Relaxed structures from a DFT study of an adlayer of atomic N on Ni/Si-terminated NiSi(111)

They can include metastable forms and reference structures, such as a clean host or a free molecule. Learned potentials proposed many of the starting structures, and made any amorphous part.

A slab (N14Ni42Si48), relaxed in rev-vdW-DF2 with the first 51 atoms held:
104
Lattice="12.2077 0 0 -3.6401 9.4845 0 0 0 22.5" pbc="T T F"
Si 10.925 0.632 6
Si 5.643 3.794 6
Si 0.36 6.955 6
Ni 10.224 2.833 6.214
Ni 4.942 5.995 6.214
Ni -0.341 9.156 6.214
Si 5.426 0.475 6.349
Si 0.144 3.637 6.349
Si 7.069 6.798 6.349
Si 1.746 1.488 6.425
Si 8.671 4.65 6.425
Si 3.389 7.811 6.425
Ni 3.874 2.291 6.56
Ni -1.409 5.453 6.56
Ni 5.516 8.614 6.56
Si 8.455 1.331 6.774
Si 3.172 4.492 6.774
Si -2.11 7.654 6.774
Ni 6.365 2.25 7.511
Ni 1.083 5.412 7.511
Ni 8.008 8.573 7.511
Ni -0.119 1.743 7.78
Ni 6.806 4.905 7.78
Ni 1.523 8.066 7.78
Si 9.998 2.662 8.517
Si 4.716 5.824 8.517
Si -0.567 8.985 8.517
Ni 2.372 1.702 8.731
Ni 9.297 4.863 8.731
Ni 4.015 8.025 8.731
Si 6.102 0.357 8.942
Si 4.499 2.505 8.866
Si 0.82 3.518 8.942
Si -0.783 5.667 8.866
Si 7.745 6.68 8.942
Si 6.142 8.828 8.866
Ni 8.229 1.16 9.077
Ni 2.947 4.321 9.077
Ni -2.336 7.483 9.077
Si 0.603 0.2 9.291
Si 7.528 3.361 9.291
Si 2.246 6.522 9.291
Ni 10.721 1.119 10.028
Ni 5.438 4.28 10.028
Ni 0.156 7.441 10.028
Ni 4.236 0.612 10.297
Ni -1.046 3.773 10.297
Ni 5.879 6.934 10.297
Si 2.147 1.531 11.033
Si 9.072 4.692 11.033
Si 3.789 7.854 11.033
Ni 8.336 6.895 11.184
Si 5.186 2.404 11.335
Si 0.06 5.483 11.349
Si -1.773 7.681 11.32
Si 8.851 1.269 11.436
Ni 1.406 3.686 11.415
Si 3.559 4.483 11.442
Si 6.935 8.711 11.447
Ni 6.656 0.563 11.522
Ni 2.13 6.363 11.549
Ni 0.439 0.074 11.706
Ni 7.335 3.183 11.669
Si -0.348 2.24 11.848
Si 6.698 5.426 11.865
Si 1.327 8.566 11.879
Ni -0.779 9.365 12.372
Ni 9.795 3.072 12.467
Ni -1.848 5.727 12.505
Ni 4.605 6.216 12.469
Ni 3.351 2.516 12.662
Ni 5.041 8.75 12.667
Ni 0.3 6.952 13.079
Ni 5.699 2.165 13.481
Si 6.806 0.236 13.931
Ni 6.34 4.509 13.856
Ni 7.769 8.809 13.85
Si 1.225 3.628 14.008
Si 1.38 0.676 14.121
Ni 11.284 1.762 14.071
Si 8.099 3.13 14.054
Si 3.795 4.673 14.063
Si 2.328 6.768 14.127
Si 9.375 0.778 14.186
Ni 0.797 9.298 14.221
Si -1.839 7.402 14.305
N 2.228 2.196 14.379
Si -1.568 4.38 14.365
N -0.909 6.009 14.395
N 2.141 4.977 14.542
N 4.042 6.362 14.47
N 8.731 7.229 14.549
N -1.098 8.919 14.453
N 4.719 3.38 14.701
N 2.435 8.398 14.749
N 5.787 8.616 14.653
N 7.881 1.485 14.766
N -0.263 3.394 14.792
Si 5.57 6.987 14.757
Si 8.083 5.729 14.947
N -0.039 0.534 15.064
Si 3.883 1.902 15.129
N 9.048 4.307 15.142
N 6.505 5.797 15.473

A slab (N15Ni42Si48), relaxed in rev-vdW-DF2 with the first 51 atoms held:
105
Lattice="12.2077 0 0 -3.6401 9.4845 0 0 0 22.5" pbc="T T F"
Si 10.925 0.632 6
Si 5.643 3.794 6
Si 0.36 6.955 6
Ni 10.224 2.833 6.214
Ni 4.942 5.995 6.214
Ni -0.341 9.156 6.214
Si 5.426 0.475 6.349
Si 0.144 3.637 6.349
Si 7.069 6.798 6.349
Si 1.746 1.488 6.425
Si 8.671 4.65 6.425
Si 3.389 7.811 6.425
Ni 3.874 2.291 6.56
Ni -1.409 5.453 6.56
Ni 5.516 8.614 6.56
Si 8.455 1.331 6.774
Si 3.172 4.492 6.774
Si -2.11 7.654 6.774
Ni 6.365 2.25 7.511
Ni 1.083 5.412 7.511
Ni 8.008 8.573 7.511
Ni -0.119 1.743 7.78
Ni 6.806 4.905 7.78
Ni 1.523 8.066 7.78
Si 9.998 2.662 8.517
Si 4.716 5.824 8.517
Si -0.567 8.985 8.517
Ni 2.372 1.702 8.731
Ni 9.297 4.863 8.731
Ni 4.015 8.025 8.731
Si 6.102 0.357 8.942
Si 4.499 2.505 8.866
Si 0.82 3.518 8.942
Si -0.783 5.667 8.866
Si 7.745 6.68 8.942
Si 6.142 8.828 8.866
Ni 8.229 1.16 9.077
Ni 2.947 4.321 9.077
Ni -2.336 7.483 9.077
Si 0.603 0.2 9.291
Si 7.528 3.361 9.291
Si 2.246 6.522 9.291
Ni 10.721 1.119 10.028
Ni 5.438 4.28 10.028
Ni 0.156 7.441 10.028
Ni 4.236 0.612 10.297
Ni -1.046 3.773 10.297
Ni 5.879 6.934 10.297
Si 2.147 1.531 11.033
Si 9.072 4.692 11.033
Si 3.789 7.854 11.033
Ni 1.424 3.707 11.151
Ni 8.338 6.862 11.206
Si -0.068 5.545 11.347
Si 6.903 8.721 11.309
Ni 6.73 0.56 11.413
Si 5.218 2.374 11.381
Si 3.54 4.398 11.392
Si 8.905 1.288 11.529
Si -1.769 7.646 11.458
Ni 0.418 0.015 11.561
Ni 7.384 3.11 11.617
Ni 2.058 6.297 11.622
Si 1.389 8.539 11.779
Si -0.196 2.253 11.943
Si 6.709 5.374 11.891
Ni 4.576 6.152 12.257
Ni -0.676 9.391 12.391
Ni 9.907 3.168 12.467
Ni -1.879 5.691 12.642
Ni 3.343 2.544 12.688
Ni 5.166 8.686 12.658
Ni 0.488 4.521 13.32
Ni 7.597 8.363 13.366
Ni 5.847 2.138 13.528
N 1.413 6.217 13.635
Ni 10.842 1.447 13.84
Ni 6.843 4.343 13.902
Si 3.079 6.513 13.971
Ni 1.123 8.145 14.074
Si -1.773 7.29 14.221
Si 8.111 2.553 14.307
Si 4.514 3.831 14.286
N -0.666 8.598 14.257
N 9.781 3.03 14.447
N 5.819 7.971 14.448
Si 6.599 0.246 14.503
Si 3.195 0.909 14.544
Si 5.847 6.281 14.592
N 2.951 8.066 14.604
N 4.958 0.704 14.749
Si -1.333 4.346 14.723
N 3.154 2.852 14.793
N 4.247 5.512 14.837
Si 1.404 2.853 14.854
N 8.931 7.937 14.937
Si 0.104 0.163 15.046
Si 9.506 0.051 15.083
N 8.042 0.982 15.177
N 1.492 1.148 15.198
N 0.215 3.924 15.309
N -2.037 5.833 15.307
N 7.165 5.606 15.43
N 10.889 0.698 15.804
Si 8.59 6.406 15.816

A slab (N15Ni42Si48), relaxed in rev-vdW-DF2 with the first 51 atoms held:
105
Lattice="12.2077 0 0 -3.6401 9.4845 0 0 0 22.5" pbc="T T F"
Si 10.925 0.632 6
Si 5.643 3.794 6
Si 0.36 6.955 6
Ni 10.224 2.833 6.214
Ni 4.942 5.995 6.214
Ni -0.341 9.156 6.214
Si 5.426 0.475 6.349
Si 0.144 3.637 6.349
Si 7.069 6.798 6.349
Si 1.746 1.488 6.425
Si 8.671 4.65 6.425
Si 3.389 7.811 6.425
Ni 3.874 2.291 6.56
Ni -1.409 5.453 6.56
Ni 5.516 8.614 6.56
Si 8.455 1.331 6.774
Si 3.172 4.492 6.774
Si -2.11 7.654 6.774
Ni 6.365 2.25 7.511
Ni 1.083 5.412 7.511
Ni 8.008 8.573 7.511
Ni -0.119 1.743 7.78
Ni 6.806 4.905 7.78
Ni 1.523 8.066 7.78
Si 9.998 2.662 8.517
Si 4.716 5.824 8.517
Si -0.567 8.985 8.517
Ni 2.372 1.702 8.731
Ni 9.297 4.863 8.731
Ni 4.015 8.025 8.731
Si 6.102 0.357 8.942
Si 4.499 2.505 8.866
Si 0.82 3.518 8.942
Si -0.783 5.667 8.866
Si 7.745 6.68 8.942
Si 6.142 8.828 8.866
Ni 8.229 1.16 9.077
Ni 2.947 4.321 9.077
Ni -2.336 7.483 9.077
Si 0.603 0.2 9.291
Si 7.528 3.361 9.291
Si 2.246 6.522 9.291
Ni 10.721 1.119 10.028
Ni 5.438 4.28 10.028
Ni 0.156 7.441 10.028
Ni 4.236 0.612 10.297
Ni -1.046 3.773 10.297
Ni 5.879 6.934 10.297
Si 2.147 1.531 11.033
Si 9.072 4.692 11.033
Si 3.789 7.854 11.033
Ni 1.367 3.676 11.281
Si -0.043 5.524 11.308
Ni 8.376 6.927 11.347
Si 6.846 8.729 11.281
Ni 6.672 0.54 11.373
Si 3.533 4.435 11.439
Si -1.677 7.782 11.399
Ni 0.426 0.034 11.505
Si 5.168 2.377 11.463
Ni 7.347 3.068 11.514
Ni 2.097 6.286 11.518
Si 8.858 1.32 11.554
Si 6.677 5.331 11.667
Si 1.311 8.472 11.865
Si -0.393 2.155 11.959
Ni 4.597 6.195 12.38
Ni 9.751 3.203 12.62
Ni -0.71 9.474 12.572
Ni -1.913 5.843 12.67
Ni 5.068 8.736 12.659
Ni 3.23 2.606 12.759
Ni 7.52 8.903 13.329
Ni 0.47 6.163 13.388
Ni 5.9 2.123 13.589
Ni 6.735 4.349 13.606
Si 8.495 6.863 13.71
Ni 0.943 8.478 14.123
Ni 11.28 1.767 14.164
Si -1.218 7.732 14.168
Si 1.776 3.813 14.253
Si 3.248 6.479 14.29
Si -1.242 4.274 14.427
N 1.903 5.483 14.424
Si 5.856 6.616 14.386
N -1.174 5.99 14.525
N 5.893 8.31 14.461
N 0.183 3.353 14.643
N 7.388 5.903 14.565
Si 3.366 1.265 14.727
N 9.592 3.279 14.722
N -2.881 8.085 14.699
N 2.793 8.066 14.722
Si 6.663 0.231 14.799
Si 7.966 2.744 14.822
N 5.044 0.806 14.932
N 3.358 3.109 14.862
Si 4.859 4.036 14.96
Si 9.756 0.364 15.124
Si 0.546 0.234 15.313
N 8.131 1.061 15.342
N 6.371 3.28 15.323
N 4.587 5.735 15.266
N 2.068 0.778 15.66
N 11.223 0.693 15.937

A slab (N18Ni42Si48), relaxed in rev-vdW-DF2 with the first 51 atoms held:
108
Lattice="12.2077 0 0 -3.6401 9.4845 0 0 0 22.5" pbc="T T F"
Si 10.925 0.632 6
Si 5.643 3.794 6
Si 0.36 6.955 6
Ni 10.224 2.833 6.214
Ni 4.942 5.995 6.214
Ni -0.341 9.156 6.214
Si 5.426 0.475 6.349
Si 0.144 3.637 6.349
Si 7.069 6.798 6.349
Si 1.746 1.488 6.425
Si 8.671 4.65 6.425
Si 3.389 7.811 6.425
Ni 3.874 2.291 6.56
Ni -1.409 5.453 6.56
Ni 5.516 8.614 6.56
Si 8.455 1.331 6.774
Si 3.172 4.492 6.774
Si -2.11 7.654 6.774
Ni 6.365 2.25 7.511
Ni 1.083 5.412 7.511
Ni 8.008 8.573 7.511
Ni -0.119 1.743 7.78
Ni 6.806 4.905 7.78
Ni 1.523 8.066 7.78
Si 9.998 2.662 8.517
Si 4.716 5.824 8.517
Si -0.567 8.985 8.517
Ni 2.372 1.702 8.731
Ni 9.297 4.863 8.731
Ni 4.015 8.025 8.731
Si 6.102 0.357 8.942
Si 4.499 2.505 8.866
Si 0.82 3.518 8.942
Si -0.783 5.667 8.866
Si 7.745 6.68 8.942
Si 6.142 8.828 8.866
Ni 8.229 1.16 9.077
Ni 2.947 4.321 9.077
Ni -2.336 7.483 9.077
Si 0.603 0.2 9.291
Si 7.528 3.361 9.291
Si 2.246 6.522 9.291
Ni 10.721 1.119 10.028
Ni 5.438 4.28 10.028
Ni 0.156 7.441 10.028
Ni 4.236 0.612 10.297
Ni -1.046 3.773 10.297
Ni 5.879 6.934 10.297
Si 2.147 1.531 11.033
Si 9.072 4.692 11.033
Si 3.789 7.854 11.033
Si 8.808 1.227 11.415
Si 3.526 4.389 11.416
Si -1.757 7.55 11.415
Ni 6.612 0.545 11.459
Si 5.187 2.361 11.5
Ni 7.353 3.073 11.481
Ni 1.329 3.707 11.459
Si -0.096 5.523 11.501
Ni 2.07 6.235 11.481
Ni 8.255 6.868 11.459
Si 6.829 8.684 11.5
Ni -3.213 9.397 11.481
Si -0.293 2.131 11.885
Si 6.633 5.293 11.885
Si 1.35 8.454 11.886
Ni 9.796 3.008 12.277
Ni 4.514 6.17 12.277
Ni -0.769 9.331 12.277
Ni 3.319 2.527 12.668
Ni -1.964 5.689 12.669
Ni 4.962 8.85 12.668
N -0.165 1.043 13.372
N 6.761 4.205 13.373
N 1.478 7.367 13.373
Si 6.677 0.663 13.882
Si 1.394 3.824 13.882
Si 8.319 6.985 13.882
Si 1.427 0.449 14.002
Si 8.353 3.61 14.002
Si 3.07 6.772 14.002
Ni 10.644 0.066 14.248
Ni 5.362 3.227 14.248
Ni 0.079 6.39 14.247
N 2.116 2.186 14.308
Ni 11.08 2.394 14.268
N 9.041 5.347 14.308
Ni 5.796 5.555 14.268
N 3.759 8.51 14.308
Ni 0.514 8.717 14.268
N 5.071 0.948 14.511
N -0.211 4.108 14.511
N 6.713 7.27 14.511
N 7.702 1.928 14.569
N 2.42 5.089 14.569
N -2.863 8.25 14.569
Si 3.616 1.674 15.188
Si -1.667 4.835 15.188
Si 5.258 7.997 15.187
Si 9.178 1.518 15.341
Si 3.896 4.679 15.342
Si -1.387 7.841 15.341
N 2.755 0.067 15.428
N 9.681 3.228 15.428
N 4.397 6.39 15.428
N 4.212 3.123 15.921
N -1.071 6.284 15.921
N 5.854 9.445 15.921

A slab (N18Ni42Si48), relaxed in rev-vdW-DF2 with the first 51 atoms held:
108
Lattice="12.2077 0 0 -3.6401 9.4845 0 0 0 22.5" pbc="T T F"
Si 10.925 0.632 6
Si 5.643 3.794 6
Si 0.36 6.955 6
Ni 10.224 2.833 6.214
Ni 4.942 5.995 6.214
Ni -0.341 9.156 6.214
Si 5.426 0.475 6.349
Si 0.144 3.637 6.349
Si 7.069 6.798 6.349
Si 1.746 1.488 6.425
Si 8.671 4.65 6.425
Si 3.389 7.811 6.425
Ni 3.874 2.291 6.56
Ni -1.409 5.453 6.56
Ni 5.516 8.614 6.56
Si 8.455 1.331 6.774
Si 3.172 4.492 6.774
Si -2.11 7.654 6.774
Ni 6.365 2.25 7.511
Ni 1.083 5.412 7.511
Ni 8.008 8.573 7.511
Ni -0.119 1.743 7.78
Ni 6.806 4.905 7.78
Ni 1.523 8.066 7.78
Si 9.998 2.662 8.517
Si 4.716 5.824 8.517
Si -0.567 8.985 8.517
Ni 2.372 1.702 8.731
Ni 9.297 4.863 8.731
Ni 4.015 8.025 8.731
Si 6.102 0.357 8.942
Si 4.499 2.505 8.866
Si 0.82 3.518 8.942
Si -0.783 5.667 8.866
Si 7.745 6.68 8.942
Si 6.142 8.828 8.866
Ni 8.229 1.16 9.077
Ni 2.947 4.321 9.077
Ni -2.336 7.483 9.077
Si 0.603 0.2 9.291
Si 7.528 3.361 9.291
Si 2.246 6.522 9.291
Ni 10.721 1.119 10.028
Ni 5.438 4.28 10.028
Ni 0.156 7.441 10.028
Ni 4.236 0.612 10.297
Ni -1.046 3.773 10.297
Ni 5.879 6.934 10.297
Si 2.147 1.531 11.033
Si 9.072 4.692 11.033
Si 3.789 7.854 11.033
Ni 6.655 0.605 11.43
Si 8.83 1.262 11.416
Si 5.202 2.382 11.442
Ni 1.375 3.702 11.428
Si 3.548 4.422 11.429
Ni 8.244 6.886 11.446
Ni 7.356 3.102 11.491
Si -0.089 5.459 11.46
Ni 2.054 6.237 11.484
Si -1.779 7.547 11.481
Si 6.822 8.696 11.504
Ni -3.217 9.4 11.473
Si -0.265 2.139 11.893
Si 6.641 5.313 11.912
Si 1.431 8.527 11.859
Ni 9.814 3.025 12.301
Ni 4.514 6.212 12.318
Ni -0.757 9.349 12.293
Ni -2.004 5.605 12.646
Ni 3.376 2.541 12.663
Ni 4.956 8.892 12.673
Ni -0.104 7.007 13.098
N -0.121 1.11 13.412
N 6.8 4.274 13.423
N 1.584 7.721 13.462
Si 6.718 0.792 13.925
Si 1.404 3.954 13.9
Si 8.386 7.062 13.922
Si 3.073 6.921 14.036
Si 1.471 0.532 14.06
Si 8.42 3.713 14.059
Ni 10.677 0.121 14.257
N 2.154 2.321 14.271
Ni 11.116 2.433 14.314
Ni 5.399 3.339 14.341
Ni 5.838 5.652 14.291
N 3.814 8.64 14.346
N 9.094 5.432 14.351
Ni 0.496 8.932 14.356
N 5.125 1.193 14.534
N -0.212 4.092 14.502
N 6.769 7.375 14.523
N 7.775 2.028 14.6
N 2.423 5.234 14.563
N -2.778 8.314 14.565
Si 3.609 1.814 15.222
Si -1.547 4.995 15.216
Si 5.309 8.1 15.213
Si -1.268 7.863 15.315
Si 9.232 1.615 15.4
N 9.762 3.318 15.446
Si 3.889 4.815 15.351
N 4.435 6.502 15.432
N 2.727 0.231 15.469
N 9.556 0.053 15.957
N 4.19 3.27 15.96
N -1.082 6.388 16.054

A slab (N20Ni42Si48), relaxed in rev-vdW-DF2 with the first 51 atoms held:
110
Lattice="12.2077 0 0 -3.6401 9.4845 0 0 0 22.5" pbc="T T F"
Si 10.925 0.632 6
Si 5.643 3.794 6
Si 0.36 6.955 6
Ni 10.224 2.833 6.214
Ni 4.942 5.995 6.214
Ni -0.341 9.156 6.214
Si 5.426 0.475 6.349
Si 0.144 3.637 6.349
Si 7.069 6.798 6.349
Si 1.746 1.488 6.425
Si 8.671 4.65 6.425
Si 3.389 7.811 6.425
Ni 3.874 2.291 6.56
Ni -1.409 5.453 6.56
Ni 5.516 8.614 6.56
Si 8.455 1.331 6.774
Si 3.172 4.492 6.774
Si -2.11 7.654 6.774
Ni 6.365 2.25 7.511
Ni 1.083 5.412 7.511
Ni 8.008 8.573 7.511
Ni -0.119 1.743 7.78
Ni 6.806 4.905 7.78
Ni 1.523 8.066 7.78
Si 9.998 2.662 8.517
Si 4.716 5.824 8.517
Si -0.567 8.985 8.517
Ni 2.372 1.702 8.731
Ni 9.297 4.863 8.731
Ni 4.015 8.025 8.731
Si 6.102 0.357 8.942
Si 4.499 2.505 8.866
Si 0.82 3.518 8.942
Si -0.783 5.667 8.866
Si 7.745 6.68 8.942
Si 6.142 8.828 8.866
Ni 8.229 1.16 9.077
Ni 2.947 4.321 9.077
Ni -2.336 7.483 9.077
Si 0.603 0.2 9.291
Si 7.528 3.361 9.291
Si 2.246 6.522 9.291
Ni 10.721 1.119 10.028
Ni 5.438 4.28 10.028
Ni 0.156 7.441 10.028
Ni 4.236 0.612 10.297
Ni -1.046 3.773 10.297
Ni 5.879 6.934 10.297
Si 2.147 1.531 11.033
Si 9.072 4.692 11.033
Si 3.789 7.854 11.033
Si -0.143 5.586 11.323
Ni 6.593 0.556 11.385
Si 8.777 1.276 11.367
Ni 1.321 3.757 11.378
Si 3.551 4.418 11.424
Ni -3.152 9.304 11.44
Ni 7.309 3.106 11.515
Ni 2.032 6.257 11.53
Si -0.256 2.09 11.627
Si 5.115 2.374 11.604
Ni 8.381 6.873 11.573
Si -1.602 7.661 11.644
Si 6.837 8.66 11.557
Si 6.653 5.341 11.935
Si 1.293 8.542 11.945
Ni 9.837 2.955 12.309
Ni 4.533 6.205 12.3
Ni 2.953 0.077 12.601
Ni 4.921 8.948 12.651
Ni 3.156 2.632 12.765
Ni -1.846 5.569 12.775
N -0.131 0.916 12.973
N 6.874 4.149 13.312
N 1.576 7.517 13.408
Si 1.229 4.532 13.538
Ni -0.345 2.896 13.733
Ni 10.553 0.431 13.988
Si 7.015 0.852 14.111
N 2.385 1.425 14.148
N -0.52 4.77 14.104
Si 3.184 6.929 14.06
Si 8.407 7.201 14.139
Ni 5.883 5.543 14.332
Ni 5.454 3.277 14.384
N 9.033 5.568 14.423
Ni 0.136 6.653 14.359
N 3.914 8.635 14.393
Si 0.779 0.75 14.466
Ni 0.837 8.827 14.517
N 5.402 1.16 14.637
N 8.208 2.09 14.559
N 2.361 5.283 14.604
N 6.776 7.23 14.654
Si 8.075 3.913 14.771
N -2.742 8.498 14.868
N -0.619 1.64 15.206
Si 5.427 8.147 15.232
Si 3.742 1.473 15.309
Si 3.804 4.726 15.352
Si -1.764 5.092 15.374
N 4.411 6.437 15.408
Si 9.756 1.875 15.527
N 6.566 4.285 15.621
Si -1.2 8.122 15.624
N 9.655 0.153 15.816
N 3.959 3.12 15.793
N 9.618 3.617 15.846
N -0.991 6.49 16.019
N -0.197 9.421 16.101

A slab (N20Ni42Si48), relaxed in rev-vdW-DF2 with the first 51 atoms held:
110
Lattice="12.2077 0 0 -3.6401 9.4845 0 0 0 22.5" pbc="T T F"
Si 10.925 0.632 6
Si 5.643 3.794 6
Si 0.36 6.955 6
Ni 10.224 2.833 6.214
Ni 4.942 5.995 6.214
Ni -0.341 9.156 6.214
Si 5.426 0.475 6.349
Si 0.144 3.637 6.349
Si 7.069 6.798 6.349
Si 1.746 1.488 6.425
Si 8.671 4.65 6.425
Si 3.389 7.811 6.425
Ni 3.874 2.291 6.56
Ni -1.409 5.453 6.56
Ni 5.516 8.614 6.56
Si 8.455 1.331 6.774
Si 3.172 4.492 6.774
Si -2.11 7.654 6.774
Ni 6.365 2.25 7.511
Ni 1.083 5.412 7.511
Ni 8.008 8.573 7.511
Ni -0.119 1.743 7.78
Ni 6.806 4.905 7.78
Ni 1.523 8.066 7.78
Si 9.998 2.662 8.517
Si 4.716 5.824 8.517
Si -0.567 8.985 8.517
Ni 2.372 1.702 8.731
Ni 9.297 4.863 8.731
Ni 4.015 8.025 8.731
Si 6.102 0.357 8.942
Si 4.499 2.505 8.866
Si 0.82 3.518 8.942
Si -0.783 5.667 8.866
Si 7.745 6.68 8.942
Si 6.142 8.828 8.866
Ni 8.229 1.16 9.077
Ni 2.947 4.321 9.077
Ni -2.336 7.483 9.077
Si 0.603 0.2 9.291
Si 7.528 3.361 9.291
Si 2.246 6.522 9.291
Ni 10.721 1.119 10.028
Ni 5.438 4.28 10.028
Ni 0.156 7.441 10.028
Ni 4.236 0.612 10.297
Ni -1.046 3.773 10.297
Ni 5.879 6.934 10.297
Si 2.147 1.531 11.033
Si 9.072 4.692 11.033
Si 3.789 7.854 11.033
Si 6.923 8.675 11.32
Ni 6.674 0.573 11.443
Si 5.222 2.347 11.367
Si -0.058 5.519 11.362
Si 8.857 1.185 11.45
Ni 7.361 3.066 11.495
Ni 1.401 3.73 11.454
Si 3.585 4.358 11.48
Ni 2.098 6.186 11.451
Ni 8.336 6.869 11.463
Si -1.69 7.505 11.509
Ni -3.14 9.32 11.489
Si 6.641 5.338 11.807
Si 1.385 8.456 11.86
Si -0.314 2.348 12.067
Ni 9.772 2.972 12.322
Ni 4.444 6.233 12.329
Ni -0.713 9.328 12.258
Ni 5.24 8.703 12.72
Ni 3.515 2.392 12.765
Ni -1.784 5.513 12.772
N 0.022 0.908 13.003
N 6.683 4.472 13.326
N 1.391 7.788 13.538
Si 6.616 1.102 13.811
Si 1.305 4.199 13.816
Si 8.246 7.437 13.867
Si 3.011 7.166 14.039
Ni 10.66 0.672 14.245
N 4.841 1.557 14.245
Ni -1.021 3.117 14.246
N -0.455 4.93 14.242
N 6.495 7.932 14.177
N 2.015 2.58 14.279
Ni 5.81 5.988 14.274
N 3.683 8.959 14.258
N 8.877 5.82 14.369
Ni 0.413 9.169 14.368
Si 0.985 0.978 14.525
Ni 0.031 6.861 14.466
N 7.636 2.333 14.58
Ni 5.403 3.648 14.605
N 2.356 5.42 14.571
Si 7.864 4.273 14.693
N -2.951 8.595 14.704
Si 5.121 8.504 15.203
N -0.424 1.723 15.314
Si 3.419 2.104 15.261
Si -1.911 5.33 15.325
Si 9.137 2.055 15.368
Si 3.802 5.095 15.444
N 4.257 6.85 15.442
Si -1.461 8.258 15.448
N 2.588 0.532 15.572
N 6.463 4.834 15.643
N 9.392 3.789 15.679
N 9.425 0.458 15.874
N 4.036 3.51 16.047
N -1.184 6.701 16.082

A slab (N20Ni42Si48), relaxed in rev-vdW-DF2 with the first 51 atoms held:
110
Lattice="12.2077 0 0 -3.6401 9.4845 0 0 0 22.5" pbc="T T F"
Si 10.925 0.632 6
Si 5.643 3.794 6
Si 0.36 6.955 6
Ni 10.224 2.833 6.214
Ni 4.942 5.995 6.214
Ni -0.341 9.156 6.214
Si 5.426 0.475 6.349
Si 0.144 3.637 6.349
Si 7.069 6.798 6.349
Si 1.746 1.488 6.425
Si 8.671 4.65 6.425
Si 3.389 7.811 6.425
Ni 3.874 2.291 6.56
Ni -1.409 5.453 6.56
Ni 5.516 8.614 6.56
Si 8.455 1.331 6.774
Si 3.172 4.492 6.774
Si -2.11 7.654 6.774
Ni 6.365 2.25 7.511
Ni 1.083 5.412 7.511
Ni 8.008 8.573 7.511
Ni -0.119 1.743 7.78
Ni 6.806 4.905 7.78
Ni 1.523 8.066 7.78
Si 9.998 2.662 8.517
Si 4.716 5.824 8.517
Si -0.567 8.985 8.517
Ni 2.372 1.702 8.731
Ni 9.297 4.863 8.731
Ni 4.015 8.025 8.731
Si 6.102 0.357 8.942
Si 4.499 2.505 8.866
Si 0.82 3.518 8.942
Si -0.783 5.667 8.866
Si 7.745 6.68 8.942
Si 6.142 8.828 8.866
Ni 8.229 1.16 9.077
Ni 2.947 4.321 9.077
Ni -2.336 7.483 9.077
Si 0.603 0.2 9.291
Si 7.528 3.361 9.291
Si 2.246 6.522 9.291
Ni 10.721 1.119 10.028
Ni 5.438 4.28 10.028
Ni 0.156 7.441 10.028
Ni 4.236 0.612 10.297
Ni -1.046 3.773 10.297
Ni 5.879 6.934 10.297
Si 2.147 1.531 11.033
Si 9.072 4.692 11.033
Si 3.789 7.854 11.033
Si -0.044 5.545 11.329
Ni 7.397 2.946 11.409
Ni 1.38 3.748 11.384
Si 3.582 4.478 11.417
Ni 8.32 6.833 11.42
Si 6.865 8.693 11.426
Ni 6.621 0.544 11.512
Si 8.877 1.212 11.525
Si 5.173 2.36 11.532
Ni 2.08 6.264 11.479
Si -1.725 7.585 11.515
Ni -3.223 9.437 11.557
Si 1.302 8.49 11.882
Si -0.288 2.216 11.954
Si 6.498 5.534 12.03
Ni -0.753 9.395 12.342
Ni 9.851 2.988 12.359
Ni 4.399 6.269 12.471
Ni 3.273 2.687 12.691
Ni -1.768 5.484 12.677
N 6.712 3.988 12.83
Ni 5.053 8.782 12.75
N 0.152 1.124 13.25
N 1.298 7.651 13.47
Si 8.255 6.588 13.737
Si 1.392 4.152 13.813
Si 6.458 1.027 14.028
Ni 5.142 4.147 14.043
N -0.302 4.628 14.08
N 9.04 4.985 14.149
Si 2.876 7.164 14.111
N 6.089 8.235 14.248
Si 7.626 3.918 14.309
Ni 6.066 6.417 14.281
Ni -0.115 6.623 14.265
N 3.48 8.933 14.341
Ni 11.107 2.049 14.43
Ni 0.269 8.931 14.416
N 2.142 2.566 14.512
N 2.298 5.434 14.62
Si 1.213 1.056 14.682
N 7.661 2.211 14.722
N 4.88 1.085 14.767
Si 3.869 2.455 14.942
N 8.687 7.797 14.851
Si -1.702 4.703 15.166
N 6.494 4.901 15.177
Si -1.891 7.785 15.313
Ni 7.353 9.079 15.329
N -1.315 9.391 15.34
Si 4.791 8.52 15.398
Si 9.119 1.816 15.585
Si 3.716 5.263 15.551
N -0.181 1.04 15.714
N 4.029 6.938 15.667
N 10.13 3.15 15.782
N -1.291 6.278 15.805
N 4.296 3.752 15.948
N 9.208 0.28 16.271
